Relaxed structures: Pnma SrTa2O6(100) on P-4m2 AlInP2(100) [zincblende (110)]

1 cell of SrTa2O6(100) on 2 of AlInP2(100), with [001] along [001]; the film is strained by +5.0% and +1.4% in the plane and −1.7% along its normal. The learned potential PET-MAD placed the film on the substrate, for up to three pairs of terminations. DFT then relaxed up to 6 Å on each side of the interface, with the rest of the substrate held and the rest of the film rigid, and the same atoms of each slab alone.

The interface (10 Al, 10 In, 48 O, 20 P, 8 Sr and 16 Ta atoms), relaxed in r2SCAN+rVV10:
112
Lattice="0 5.688 0 -7.9992 0 0 0 0 56" pbc="T T F"
P -6.004 3.938 7.543
P -2.005 3.938 7.543
In -4.005 5.266 8.126
In -0.006 5.266 8.126
Al -5.999 2.82 9.632
Al -1.999 2.82 9.632
P -4 1.528 9.681
P 0 1.528 9.681
P -5.998 4.105 11.674
P -1.998 4.105 11.674
In -7.997 5.67 11.722
In -3.997 5.67 11.722
P -4 1.55 13.689
P 0 1.55 13.689
Al -5.999 2.844 13.689
Al -2 2.844 13.689
In -4 0 15.689
In 0 0 15.689
P -5.999 4.138 15.689
P -2 4.138 15.689
P -4 1.55 17.689
P 0 1.55 17.689
Al -5.999 2.844 17.689
Al -2 2.844 17.689
In -4 0 19.689
In 0 0 19.689
P -5.999 4.138 19.689
P -2 4.138 19.689
P -4.017 1.549 21.697
P -0.015 1.543 21.711
Al -6.022 2.848 21.688
Al -2.011 2.846 21.683
In -4.042 0.022 23.722
P -6.05 4.165 23.674
P -2.019 4.176 23.657
In -0.033 0.047 23.772
Al -1.904 2.732 25.51
Al -6.11 2.765 25.571
P -4.022 1.596 25.72
P -0.028 1.377 25.912
O -1.834 3.614 27.134
O -5.866 3.637 27.175
Sr -3.744 5.123 27.649
Ta -1.558 2.549 28.654
Ta -5.667 2.587 28.711
O -7.739 2.329 28.875
O -3.809 2.844 28.857
O -5.518 0.682 29.172
O -2.066 0.738 29.189
O -6.016 3.678 30.229
O -1.573 3.691 30.169
O -7.783 0.128 30.858
Ta -5.605 5.494 30.887
Ta -1.634 5.541 30.873
O -3.772 5.135 30.98
Sr -7.771 2.727 31.954
O -5.569 1.329 32.131
O -1.983 1.323 32.132
O -6 4.544 32.678
O -1.56 4.543 32.671
Sr -3.781 3.144 32.823
O -7.772 0.822 33.842
Ta -5.966 0.366 33.944
Ta -1.922 0.3 33.96
O -3.759 5.652 34.007
O -5.408 2.129 34.713
O -2.116 2.143 34.705
O -6.114 4.987 35.529
O -1.417 4.973 35.521
O -7.757 2.809 36.239
Ta -5.922 3.142 36.275
Ta -1.967 3.209 36.291
O -3.771 3.665 36.396
Sr -7.782 0.299 37.413
O -5.559 1.697 37.563
O -1.998 1.699 37.554
O -6.002 4.17 38.079
O -1.561 4.171 38.086
Sr -3.784 5.574 38.226
O -7.789 2.211 39.251
Ta -5.641 2.725 39.368
Ta -1.598 2.664 39.353
O -3.802 3.065 39.414
O -5.45 0.88 40.11
O -2.145 0.894 40.115
O -6.144 3.737 40.933
O -1.446 3.726 40.937
O -7.804 0.218 41.634
Ta -5.6 5.506 41.699
Ta -1.643 5.57 41.683
O -3.791 5.061 41.807
Sr -7.78 2.732 42.821
O -5.562 1.325 42.962
O -2.006 1.327 42.969
O -5.998 4.541 43.517
O -1.552 4.55 43.505
Sr -3.79 3.143 43.61
O -7.777 0.783 44.666
Ta -1.954 0.326 44.767
Ta -5.96 0.379 44.773
O -3.771 5.631 44.763
O -5.388 2.14 45.402
O -2.129 2.164 45.41
O -7.755 3.111 46.55
O -6.071 5.273 46.535
O -1.492 5.253 46.51
Ta -5.833 3.318 46.853
Ta -1.947 3.364 46.88
O -3.81 3.667 46.94
Sr -7.831 0.963 47.892
O -5.953 2.433 48.402
O -1.621 2.511 48.42

The strained slab of Pnma SrTa2O6(100) alone (48 O, 8 Sr and 16 Ta atoms), relaxed in r2SCAN+rVV10:
72
Lattice="0 5.688 0 -7.9992 0 0 0 0 34.56" pbc="T T F"
O -1.998 3.426 6.678
O -5.646 3.494 6.693
Sr -3.784 4.981 7.175
O -7.806 2.285 8.146
Ta -5.788 2.623 8.247
Ta -1.677 2.581 8.222
O -5.54 0.668 8.561
O -2.117 0.685 8.586
O -3.854 2.838 8.559
O -6.216 3.795 9.7
O -1.472 3.768 9.697
O -7.83 0.309 10.327
Ta -5.645 5.562 10.327
Ta -1.652 5.614 10.33
O -3.824 5.167 10.422
Sr -7.818 2.809 11.519
O -5.603 1.398 11.583
O -2.046 1.391 11.591
O -6.04 4.617 12.137
O -1.6 4.617 12.129
Sr -3.821 3.218 12.282
O -7.813 0.895 13.3
Ta -6.007 0.44 13.402
Ta -1.962 0.374 13.418
O -3.799 0.038 13.465
O -5.449 2.203 14.171
O -2.156 2.217 14.164
O -1.457 5.047 14.979
O -6.154 5.06 14.987
O -7.797 2.882 15.698
Ta -5.963 3.216 15.733
Ta -2.007 3.282 15.749
O -3.812 3.738 15.854
Sr -7.823 0.372 16.871
O -5.599 1.77 17.022
O -2.038 1.772 17.013
O -6.042 4.244 17.537
O -1.601 4.245 17.545
Sr -3.824 5.647 17.685
O -7.829 2.285 18.71
Ta -1.639 2.738 18.811
Ta -5.681 2.798 18.827
O -3.842 3.138 18.872
O -5.49 0.954 19.569
O -2.185 0.968 19.573
O -6.184 3.81 20.392
O -1.486 3.799 20.396
O -7.844 0.292 21.093
Ta -1.683 5.644 21.141
Ta -5.641 5.579 21.157
O -3.831 5.134 21.265
Sr -7.821 2.805 22.279
O -5.602 1.399 22.421
O -2.046 1.401 22.427
O -6.039 4.615 22.976
O -1.593 4.624 22.964
Sr -3.83 3.216 23.068
O -7.817 0.856 24.124
O -3.811 0.017 24.222
Ta -1.994 0.399 24.226
Ta -6 0.452 24.232
O -5.428 2.214 24.861
O -2.169 2.238 24.868
O -7.795 3.184 26.008
O -6.111 5.347 25.993
O -1.533 5.327 25.969
Ta -5.874 3.392 26.311
Ta -1.987 3.438 26.339
O -3.85 3.74 26.398
Sr -7.871 1.036 27.351
O -5.993 2.506 27.86
O -1.661 2.584 27.878

The interface (10 Al, 10 In, 48 O, 20 P, 8 Sr and 16 Ta atoms), relaxed in r2SCAN+rVV10:
112
Lattice="0 5.688 0 -7.9992 0 0 0 0 56" pbc="T T F"
P -4.002 1.447 7.35
P -0.003 1.447 7.35
Al -6.002 2.474 8.024
Al -2.002 2.474 8.024
In -7.998 0.021 9.475
In -3.998 0.021 9.475
P -5.999 4.163 9.642
P -2 4.163 9.642
P -7.998 1.526 11.562
P -3.999 1.526 11.562
Al -5.998 2.829 11.619
Al -1.998 2.829 11.619
In -4 0 13.591
In 0 0 13.591
P -5.999 4.138 13.591
P -2 4.138 13.591
P -4 1.55 15.59
P 0 1.55 15.59
Al -5.999 2.844 15.59
Al -2 2.844 15.59
In -4 0 17.59
In 0 0 17.59
P -5.999 4.138 17.59
P -2 4.138 17.59
P -4 1.55 19.59
P 0 1.55 19.59
Al -5.999 2.844 19.59
Al -2 2.844 19.59
In -7.996 0.003 21.592
In -4 0.002 21.594
P -5.998 4.136 21.596
P -1.998 4.134 21.583
P -7.987 1.571 23.604
P -4.007 1.56 23.608
Al -5.991 2.882 23.639
Al -2.002 2.855 23.601
In -7.887 5.45 25.331
In -4.103 5.487 25.389
P -2.002 4.124 25.566
P -5.993 3.908 25.757
O -7.919 0.676 27.408
O -3.798 0.725 27.423
Sr -1.799 2.243 27.846
Ta -7.666 5.417 28.95
O -5.816 5.139 28.966
Ta -3.771 5.454 28.979
O -1.869 5.659 29.172
O -3.575 3.522 29.375
O -0.122 3.553 29.395
O -7.551 0.871 30.453
O -4.159 0.882 30.467
Ta -7.676 2.734 31.105
Ta -3.656 2.682 31.108
O -5.84 3.06 31.1
O -1.832 2.294 31.207
Sr -5.828 5.608 32.258
O -3.616 4.201 32.36
O -0.05 4.196 32.366
O -7.612 1.731 32.906
O -4.052 1.732 32.913
Sr -1.833 0.333 33.058
O -5.825 3.698 34.077
O -1.811 2.84 34.242
Ta -7.974 3.176 34.194
Ta -4.019 3.242 34.179
O -3.461 5.005 34.948
O -0.168 5.02 34.94
O -7.469 2.161 35.756
O -4.167 2.175 35.764
Ta -3.975 0.331 36.51
Ta -0.019 0.397 36.526
O -5.809 5.685 36.474
O -1.824 0.853 36.631
Sr -5.835 3.175 37.648
O -3.611 4.573 37.798
O -0.05 4.575 37.789
O -7.612 1.359 38.321
O -4.054 1.359 38.314
Sr -1.836 2.762 38.461
O -5.841 5.087 39.486
O -1.855 0.253 39.649
Ta -7.65 5.54 39.588
Ta -3.693 5.601 39.603
O -3.502 3.756 40.345
O -0.197 3.771 40.35
O -7.497 0.914 41.172
O -4.196 0.925 41.168
Ta -3.653 2.694 41.934
Ta -7.694 2.759 41.918
O -5.856 3.094 41.869
O -1.843 2.249 42.042
Sr -5.833 5.608 43.056
O -3.614 4.201 43.197
O -0.058 4.203 43.204
O -7.604 1.738 43.74
Sr -1.842 0.331 43.845
O -4.051 1.73 43.752
O -5.829 3.659 44.901
O -1.823 2.819 44.998
Ta -0.006 3.202 45.002
Ta -4.013 3.255 45.008
O -3.44 5.017 45.637
O -0.181 5.041 45.644
O -7.544 2.442 46.745
O -5.807 0.299 46.784
O -4.123 2.462 46.77
Ta -3.886 0.506 47.088
Ta 0.001 0.553 47.115
O -1.862 0.855 47.175
Sr -5.883 3.839 48.127
O -4.005 5.309 48.637
O -7.673 5.387 48.655
